Relaxed structures from a DFT study of CHCHCHCHCHCO adsorbed on Rh(111)

They can include metastable forms and reference structures, such as a clean host or a free molecule. Learned potentials proposed many of the starting structures, and made any amorphous part.

A slab (C6H5ORh64), relaxed in rev-vdW-DF2 with the first 32 atoms held:
76
Lattice="10.7803 0 0 -5.3901 9.336 0 0 0 22.5" pbc="T T F"
Rh 0 1.556 6
Rh 2.695 1.556 6
Rh 5.39 1.556 6
Rh 8.085 1.556 6
Rh -1.347 3.89 6
Rh 1.347 3.89 6
Rh 4.043 3.89 6
Rh 6.738 3.89 6
Rh -2.695 6.224 6
Rh 0 6.224 6
Rh 2.695 6.224 6
Rh 5.39 6.224 6
Rh -4.043 8.558 6
Rh -1.348 8.558 6
Rh 1.348 8.558 6
Rh 4.043 8.558 6
Rh 1.347 0.778 8.2
Rh 4.043 0.778 8.2
Rh 6.738 0.778 8.2
Rh 9.433 0.778 8.2
Rh 0 3.112 8.2
Rh 2.695 3.112 8.2
Rh 5.39 3.112 8.2
Rh 8.085 3.112 8.2
Rh -1.347 5.446 8.2
Rh 1.347 5.446 8.2
Rh 4.043 5.446 8.2
Rh 6.738 5.446 8.2
Rh -2.695 7.78 8.2
Rh 0 7.78 8.2
Rh 2.695 7.78 8.2
Rh 5.39 7.78 8.2
Rh 0.014 0.003 10.377
Rh 2.681 0.008 10.382
Rh 8.086 -0.001 10.362
Rh -1.328 2.324 10.382
Rh 1.345 2.328 10.366
Rh 4.025 2.329 10.368
Rh 6.726 2.32 10.379
Rh -2.689 4.673 10.358
Rh 0.008 4.663 10.385
Rh 2.681 4.66 10.373
Rh 5.383 4.664 10.355
Rh -4.045 7.022 10.378
Rh -1.352 7.02 10.385
Rh 1.339 7.004 10.356
Rh 4.044 7.007 10.355
Rh -0.015 9.334 10.364
Rh 5.414 1.575 12.55
Rh 8.083 1.557 12.527
Rh -1.375 3.895 12.524
Rh 4.06 3.931 12.519
Rh 6.737 3.882 12.522
Rh -2.702 6.186 12.512
Rh -0.005 6.241 12.529
Rh 2.699 6.239 12.516
Rh 5.379 6.2 12.514
Rh 1.366 8.548 12.519
Rh 4.011 8.545 12.52
Rh -0.024 1.546 12.631
Rh 1.352 3.948 12.578
Rh -1.329 8.536 12.643
Rh 2.7 1.602 12.711
Rh -4.076 8.485 12.676
C 3.852 0.748 14.119
C 1.416 2.123 14.217
H 4.678 1.294 14.639
O 1.403 3.346 14.603
C 0.533 1.111 14.722
C -3.305 8.325 14.715
C -1.94 8.845 14.707
C -4.563 9.021 14.727
H -3.369 7.3 15.098
H 5.386 8.417 15.11
H -0.274 1.451 15.384
H -1.25 8.349 15.402

A slab (C6H5ORh64), relaxed in rev-vdW-DF2 with the first 32 atoms held:
76
Lattice="10.7803 0 0 -5.3901 9.336 0 0 0 22.5" pbc="T T F"
Rh 0 1.556 6
Rh 2.695 1.556 6
Rh 5.39 1.556 6
Rh 8.085 1.556 6
Rh -1.347 3.89 6
Rh 1.347 3.89 6
Rh 4.043 3.89 6
Rh 6.738 3.89 6
Rh -2.695 6.224 6
Rh 0 6.224 6
Rh 2.695 6.224 6
Rh 5.39 6.224 6
Rh -4.043 8.558 6
Rh -1.348 8.558 6
Rh 1.348 8.558 6
Rh 4.043 8.558 6
Rh 1.347 0.778 8.2
Rh 4.043 0.778 8.2
Rh 6.738 0.778 8.2
Rh 9.433 0.778 8.2
Rh 0 3.112 8.2
Rh 2.695 3.112 8.2
Rh 5.39 3.112 8.2
Rh 8.085 3.112 8.2
Rh -1.347 5.446 8.2
Rh 1.347 5.446 8.2
Rh 4.043 5.446 8.2
Rh 6.738 5.446 8.2
Rh -2.695 7.78 8.2
Rh 0 7.78 8.2
Rh 2.695 7.78 8.2
Rh 5.39 7.78 8.2
Rh 0.001 0.005 10.372
Rh 2.686 0.016 10.362
Rh 5.381 0.004 10.367
Rh 8.086 0.007 10.363
Rh 1.341 2.324 10.376
Rh 4.04 2.333 10.37
Rh 6.737 2.338 10.36
Rh 9.427 2.329 10.376
Rh -2.692 4.662 10.38
Rh -0.016 4.657 10.379
Rh 2.677 4.667 10.361
Rh 5.391 4.672 10.367
Rh -4.046 7.024 10.396
Rh -1.356 7.008 10.364
Rh 1.339 7.004 10.363
Rh 4.038 7.017 10.365
Rh 5.376 1.564 12.522
Rh 1.363 3.916 12.519
Rh 4.021 3.894 12.529
Rh 6.695 3.921 12.525
Rh -2.697 6.22 12.533
Rh -0.008 6.227 12.53
Rh 2.686 6.231 12.524
Rh 5.373 6.232 12.53
Rh -1.327 8.541 12.539
Rh 4.004 8.546 12.518
Rh 1.337 8.567 12.524
Rh -0.023 1.567 12.589
Rh 2.704 1.576 12.622
Rh 8.035 1.577 12.642
Rh -1.363 3.899 12.652
Rh -4.043 8.538 12.674
C 2.402 0.338 14.171
C 8.169 2.393 14.488
C -0.072 0.85 14.63
C -0.079 2.289 14.615
C -1.305 3.099 14.637
C 1.122 0.006 14.714
H -2.108 9.269 14.71
H 9.776 0.353 14.931
H 0.842 2.809 14.909
O 7.256 2.377 15.289
H -1.323 3.937 15.349
H -4.325 8.516 15.438

A slab (C6H5ORh64), relaxed in rev-vdW-DF2 with the first 32 atoms held:
76
Lattice="10.7803 0 0 -5.3901 9.336 0 0 0 22.5" pbc="T T F"
Rh 0 1.556 6
Rh 2.695 1.556 6
Rh 5.39 1.556 6
Rh 8.085 1.556 6
Rh -1.347 3.89 6
Rh 1.347 3.89 6
Rh 4.043 3.89 6
Rh 6.738 3.89 6
Rh -2.695 6.224 6
Rh 0 6.224 6
Rh 2.695 6.224 6
Rh 5.39 6.224 6
Rh -4.043 8.558 6
Rh -1.348 8.558 6
Rh 1.348 8.558 6
Rh 4.043 8.558 6
Rh 1.347 0.778 8.2
Rh 4.043 0.778 8.2
Rh 6.738 0.778 8.2
Rh 9.433 0.778 8.2
Rh 0 3.112 8.2
Rh 2.695 3.112 8.2
Rh 5.39 3.112 8.2
Rh 8.085 3.112 8.2
Rh -1.347 5.446 8.2
Rh 1.347 5.446 8.2
Rh 4.043 5.446 8.2
Rh 6.738 5.446 8.2
Rh -2.695 7.78 8.2
Rh 0 7.78 8.2
Rh 2.695 7.78 8.2
Rh 5.39 7.78 8.2
Rh -1.348 7.008 10.341
Rh 0.003 0.004 10.403
Rh 5.388 0.001 10.356
Rh 8.099 0.002 10.367
Rh 1.328 2.334 10.363
Rh 4.036 2.33 10.368
Rh 9.425 2.337 10.378
Rh 6.745 2.35 10.374
Rh -0.026 4.659 10.383
Rh 2.685 4.661 10.363
Rh 5.397 4.664 10.364
Rh 8.08 4.664 10.371
Rh 1.349 7 10.364
Rh 4.064 6.992 10.384
Rh 6.738 6.996 10.361
Rh -2.721 9.329 10.384
Rh 5.382 1.537 12.522
Rh 2.665 1.569 12.526
Rh 1.347 3.904 12.521
Rh 4 3.865 12.526
Rh 2.683 6.211 12.53
Rh -0.002 6.252 12.52
Rh 1.333 8.55 12.531
Rh 4.014 8.521 12.517
Rh -1.334 8.579 12.516
Rh 8.055 1.515 12.63
Rh -0.054 1.569 12.649
Rh 6.703 3.848 12.568
Rh -2.685 6.292 12.57
Rh -4.055 8.608 12.614
Rh -1.351 3.967 12.675
Rh 5.37 6.166 12.651
C 6.865 6.613 14.148
C 9.301 1.756 14.192
C 7.085 4.136 14.613
O -4.058 7.807 14.599
C -1.29 3.123 14.668
C -2.22 4.216 14.676
C 6.311 5.379 14.665
H 9.448 0.928 14.907
H 6.631 3.278 15.125
H -1.827 5.139 15.119
H -0.362 3.307 15.228
H 5.448 5.434 15.34

A slab (C6H5ORh64), relaxed in rev-vdW-DF2 with the first 32 atoms held:
76
Lattice="10.7803 0 0 -5.3901 9.336 0 0 0 22.5" pbc="T T F"
Rh 0 1.556 6
Rh 2.695 1.556 6
Rh 5.39 1.556 6
Rh 8.085 1.556 6
Rh -1.347 3.89 6
Rh 1.347 3.89 6
Rh 4.043 3.89 6
Rh 6.738 3.89 6
Rh -2.695 6.224 6
Rh 0 6.224 6
Rh 2.695 6.224 6
Rh 5.39 6.224 6
Rh -4.043 8.558 6
Rh -1.348 8.558 6
Rh 1.348 8.558 6
Rh 4.043 8.558 6
Rh 1.347 0.778 8.2
Rh 4.043 0.778 8.2
Rh 6.738 0.778 8.2
Rh 9.433 0.778 8.2
Rh 0 3.112 8.2
Rh 2.695 3.112 8.2
Rh 5.39 3.112 8.2
Rh 8.085 3.112 8.2
Rh -1.347 5.446 8.2
Rh 1.347 5.446 8.2
Rh 4.043 5.446 8.2
Rh 6.738 5.446 8.2
Rh -2.695 7.78 8.2
Rh 0 7.78 8.2
Rh 2.695 7.78 8.2
Rh 5.39 7.78 8.2
Rh 9.421 2.335 10.342
Rh 2.69 0.003 10.36
Rh 5.392 0.007 10.369
Rh 1.338 2.329 10.378
Rh 4.008 2.328 10.41
Rh 6.725 2.341 10.363
Rh 0.001 4.67 10.359
Rh 2.697 4.682 10.372
Rh 5.371 4.679 10.38
Rh 8.07 4.676 10.358
Rh -1.354 7.013 10.359
Rh 1.349 7.009 10.359
Rh 4.038 7.019 10.414
Rh 6.713 6.988 10.367
Rh 2.708 9.327 10.38
Rh 5.387 9.332 10.357
Rh 5.384 1.581 12.531
Rh 8.046 1.578 12.515
Rh -1.357 3.895 12.514
Rh 1.294 3.904 12.518
Rh 6.763 3.887 12.526
Rh -2.67 6.238 12.521
Rh -0.006 6.231 12.522
Rh -1.313 8.56 12.529
Rh 1.346 8.55 12.53
Rh -0.022 1.574 12.553
Rh 2.72 1.578 12.629
Rh 4.029 3.918 12.608
Rh -3.986 8.569 12.551
Rh 2.67 6.212 12.659
Rh 5.457 6.239 12.671
Rh 4.016 8.589 12.688
C 0.912 0.386 14.119
C 3.471 5.155 14.191
C 10.344 0.103 14.643
O 1.808 1.149 14.622
C 4.779 5.585 14.667
C 5.274 6.926 14.709
C 4.405 8.114 14.718
H 2.811 4.599 14.878
H 6.27 7.059 15.145
H 9.845 0.908 15.194
H 5.39 4.829 15.179
H 3.44 8.011 15.228

A slab (C6H5ORh64), relaxed in rev-vdW-DF2 with the first 32 atoms held:
76
Lattice="10.7803 0 0 -5.3901 9.336 0 0 0 22.5" pbc="T T F"
Rh 0 1.556 6
Rh 2.695 1.556 6
Rh 5.39 1.556 6
Rh 8.085 1.556 6
Rh -1.347 3.89 6
Rh 1.347 3.89 6
Rh 4.043 3.89 6
Rh 6.738 3.89 6
Rh -2.695 6.224 6
Rh 0 6.224 6
Rh 2.695 6.224 6
Rh 5.39 6.224 6
Rh -4.043 8.558 6
Rh -1.348 8.558 6
Rh 1.348 8.558 6
Rh 4.043 8.558 6
Rh 1.347 0.778 8.2
Rh 4.043 0.778 8.2
Rh 6.738 0.778 8.2
Rh 9.433 0.778 8.2
Rh 0 3.112 8.2
Rh 2.695 3.112 8.2
Rh 5.39 3.112 8.2
Rh 8.085 3.112 8.2
Rh -1.347 5.446 8.2
Rh 1.347 5.446 8.2
Rh 4.043 5.446 8.2
Rh 6.738 5.446 8.2
Rh -2.695 7.78 8.2
Rh 0 7.78 8.2
Rh 2.695 7.78 8.2
Rh 5.39 7.78 8.2
Rh 0.02 0 10.366
Rh 2.696 0.001 10.387
Rh 8.08 0.002 10.363
Rh -1.341 2.342 10.367
Rh 1.349 2.337 10.368
Rh 4.039 2.329 10.361
Rh 6.729 2.336 10.363
Rh -2.696 4.695 10.388
Rh -0.008 4.675 10.36
Rh 2.687 4.67 10.358
Rh 5.387 4.671 10.361
Rh -4.027 7.014 10.377
Rh -1.356 7.017 10.388
Rh 1.331 7.009 10.361
Rh 4.044 7.008 10.361
Rh -0.026 9.329 10.391
Rh -0.014 1.564 12.523
Rh 5.405 1.573 12.53
Rh 8.086 1.561 12.526
Rh -1.352 3.869 12.52
Rh 1.336 3.915 12.525
Rh 4.037 3.903 12.523
Rh 6.723 3.874 12.527
Rh 2.697 6.231 12.522
Rh 5.349 6.213 12.52
Rh 1.38 8.583 12.524
Rh 4.033 8.566 12.521
Rh 2.685 1.586 12.618
Rh 0.02 6.235 12.589
Rh -4.067 8.547 12.594
Rh -2.745 6.18 12.672
Rh -1.303 8.591 12.853
C -0.719 7.146 14.22
C 2.868 1.335 14.572
C -3.455 8.348 14.613
C -1.882 6.368 14.654
C -3.202 6.911 14.734
C -2.245 9.212 14.69
H 0.049 7.411 14.965
H -4.361 8.708 15.126
H -1.692 5.416 15.166
H 6.797 6.295 15.186
O 2.843 2.175 15.437
H -1.555 9.004 15.526
